Relaxed crystal structures

ZnAl2SiN4 (Pmn21), relaxed in HSE06:
{"group": "Pmn2_1", "cell": {"a": 6.239, "b": 5.3, "c": 5.004}, "sites": [["Al", "4b", 0.251, 0.3307, 0], ["Zn", "2a", 0, 0.8374, -0.0006], ["Si", "2a", 0.5, 0.8241, 0.0021], ["N", "4b", 0.2235, 0.3343, 0.3769], ["N", "2a", 0, 0.8571, 0.4109], ["N", "2a", 0.5, 0.8029, 0.3508]]}

Zn2BeSi3N6 (Pna21), relaxed in HSE06:
{"group": "Pna2_1", "cell": {"a": 15.494, "b": 6.095, "c": 4.899}, "sites": [["Zn", "4a", 0.0313, 0.627, 0.0014], ["Zn", "4a", 0.3585, 0.6291, 0], ["Be", "4a", 0.1982, 0.8778, 0.0011], ["Si", "4a", 0.0261, 0.1259, 0.0048], ["Si", "4a", 0.1951, 0.3827, -0.0013], ["Si", "4a", 0.3545, 0.1335, -0.0008], ["N", "4a", 0.02, 0.0998, 0.3545], ["N", "4a", 0.0365, 0.647, 0.4122], ["N", "4a", 0.1973, 0.4068, 0.3575], ["N", "4a", 0.2016, 0.8559, 0.3656], ["N", "4a", 0.3455, 0.1265, 0.3575], ["N", "4a", 0.3646, 0.6457, 0.4152]]}

LiZnSi3N5 (P21), relaxed in HSE06:
{"group": "P2_1", "cell": {"a": 7.982, "b": 4.885, "c": 5.367, "beta": 109.55}, "sites": [["Si", "2a", -0.0004, 0.024, 0.3549], ["Zn", "2a", 0.1876, 0.0168, 0.945], ["Si", "2a", 0.3978, 0, 0.5299], ["Si", "2a", 0.6028, -0.0017, 0.1347], ["Li", "2a", 0.8008, 0.0077, 0.7373], ["N", "2a", -0.0014, 0.3737, 0.3582], ["N", "2a", 0.1977, 0.4228, 0.8907], ["N", "2a", 0.4381, 0.3571, 0.5862], ["N", "2a", 0.5656, 0.3588, 0.1475], ["N", "2a", 0.8026, 0.4233, 0.6935]]}

Zn3BeSi4N8 (P21), relaxed in HSE06:
{"group": "P2_1", "cell": {"a": 12.29, "b": 4.927, "c": 5.174, "beta": 90.09}, "sites": [["Be", "2a", 0.0593, 0.496, 0.4109], ["Zn", "2a", 0.1827, 0.5059, 0.9145], ["Zn", "2a", 0.31, 0.0071, 0.0834], ["Zn", "2a", 0.4367, 0.0034, 0.5807], ["Si", "2a", 0.0576, 0.0069, 0.0824], ["Si", "2a", 0.1756, 0.0052, 0.5728], ["Si", "2a", 0.3035, 0.5083, 0.4266], ["Si", "2a", 0.435, 0.5078, 0.9274], ["N", "2a", 0.0488, 0.364, 0.0927], ["N", "2a", 0.0608, 0.881, 0.4024], ["N", "2a", 0.1829, 0.3616, 0.5414], ["N", "2a", 0.1705, 0.9189, 0.8983], ["N", "2a", 0.3218, 0.4152, 0.1064], ["N", "2a", 0.2921, 0.8589, 0.4469], ["N", "2a", 0.4182, 0.4127, 0.6058], ["N", "2a", 0.4505, 0.8562, 0.9458]]}

Zn2Be3Si5N10 (Pc), relaxed in HSE06:
{"group": "Pa", "cell": {"a": 5.063, "b": 29.925, "c": 4.796, "beta": 90.01}, "sites": [["Zn", "2a", 0.9229, 0.0279, 0.4986], ["Zn", "2a", 0.0752, 0.081, -0.0011], ["Zn", "2a", 0.5771, 0.134, 0.0006], ["Zn", "2a", 0.418, 0.1868, 0.5], ["Be", "2a", 0.9117, 0.2376, 0.5005], ["Be", "2a", 0.083, 0.2859, -0.0022], ["Be", "2a", 0.5826, 0.3342, -0.0015], ["Be", "2a", 0.4184, 0.3818, 0.498], ["Be", "2a", 0.9178, 0.4286, 0.498], ["Be", "2a", 0.083, 0.4762, -0.0019], ["Si", "2a", 0.5721, 0.0266, 0.0054], ["Si", "2a", 0.4261, 0.0808, 0.5056], ["Si", "2a", 0.9259, 0.1361, 0.5057], ["Si", "2a", 0.0729, 0.1897, 0.0035], ["Si", "2a", 0.5845, 0.24, 0.0052], ["Si", "2a", 0.4161, 0.2875, 0.5016], ["Si", "2a", 0.916, 0.3336, 0.4999], ["Si", "2a", 0.0849, 0.3811, 0.0004], ["Si", "2a", 0.5849, 0.4289, 0.0006], ["Si", "2a", 0.4156, 0.4764, 0.5005], ["N", "2a", 0.548, 0.0325, 0.3602], ["N", "2a", 0.8996, 0.0211, 0.9131], ["N", "2a", 0.1, 0.0883, 0.4126], ["N", "2a", 0.4476, 0.0746, 0.8599], ["N", "2a", 0.6004, 0.1282, 0.4143], ["N", "2a", 0.9497, 0.1412, 0.8615], ["N", "2a", 0.4029, 0.1931, 0.9176], ["N", "2a", 0.0379, 0.1863, 0.3641], ["N", "2a", 0.592, 0.2429, 0.3686], ["N", "2a", 0.9078, 0.237, 0.878], ["N", "2a", 0.0899, 0.2863, 0.3805], ["N", "2a", 0.4192, 0.2863, 0.8703], ["N", "2a", 0.5887, 0.3342, 0.381], ["N", "2a", 0.9207, 0.3341, 0.8704], ["N", "2a", 0.0806, 0.3805, 0.3703], ["N", "2a", 0.4119, 0.3821, 0.8805], ["N", "2a", 0.5803, 0.4296, 0.3703], ["N", "2a", 0.912, 0.428, 0.8806], ["N", "2a", 0.0885, 0.4767, 0.3806], ["N", "2a", 0.4207, 0.4758, 0.8704]]}

Zn2Be3Si5N10 (Pna21), relaxed in HSE06:
{"group": "Pna2_1", "cell": {"a": 5.086, "b": 29.675, "c": 4.803}, "sites": [["Be", "4a", 0.4128, 0.0241, 0.4938], ["Zn", "4a", 0.9179, 0.0754, 0.4975], ["Be", "4a", 0.0892, 0.1252, 0], ["Zn", "4a", 0.5835, 0.1747, -0.0023], ["Be", "4a", 0.4158, 0.2263, 0.5016], ["Si", "4a", 0.0837, 0.0251, -0.0011], ["Si", "4a", 0.572, 0.0729, -0.0019], ["Si", "4a", 0.4139, 0.125, 0.4988], ["Si", "4a", 0.9285, 0.1769, 0.5005], ["Si", "4a", 0.0851, 0.2249, -0.0025], ["N", "4a", 0.0938, 0.0191, 0.3602], ["N", "4a", 0.4079, 0.0248, 0.8728], ["N", "4a", 0.5414, 0.0754, 0.3602], ["N", "4a", 0.9084, 0.0745, 0.9187], ["N", "4a", 0.1003, 0.1315, 0.3645], ["N", "4a", 0.4072, 0.1187, 0.8593], ["N", "4a", 0.5932, 0.1742, 0.4191], ["N", "4a", 0.9605, 0.175, 0.8624], ["N", "4a", 0.079, 0.2254, 0.3652], ["N", "4a", 0.3993, 0.231, 0.8689]]}

Zn2Be3Si5N10 (Pna21), relaxed in HSE06:
{"group": "Pna2_1", "cell": {"a": 25.449, "b": 5.947, "c": 4.806}, "sites": [["Be", "4a", 0.0159, 0.6211, -0.0066], ["Zn", "4a", 0.1164, 0.8712, -0.0013], ["Be", "4a", 0.2178, 0.6229, 0], ["Zn", "4a", 0.3172, 0.8719, -0.0019], ["Be", "4a", 0.4198, 0.6279, 0], ["Si", "4a", 0.0154, 0.1261, -0.0075], ["Si", "4a", 0.1132, 0.3701, -0.0006], ["Si", "4a", 0.217, 0.122, -0.0019], ["Si", "4a", 0.315, 0.3708, -0.0017], ["Si", "4a", 0.4186, 0.1194, -0.0004], ["N", "4a", 0.0146, 0.1183, 0.362], ["N", "4a", 0.0175, 0.6335, 0.3735], ["N", "4a", 0.108, 0.3743, 0.3611], ["N", "4a", 0.1177, 0.864, 0.4169], ["N", "4a", 0.2184, 0.0974, 0.3593], ["N", "4a", 0.2199, 0.6458, 0.3646], ["N", "4a", 0.3088, 0.3749, 0.3595], ["N", "4a", 0.3199, 0.8644, 0.4166], ["N", "4a", 0.4198, 0.0987, 0.3614], ["N", "4a", 0.4211, 0.6428, 0.3658]]}
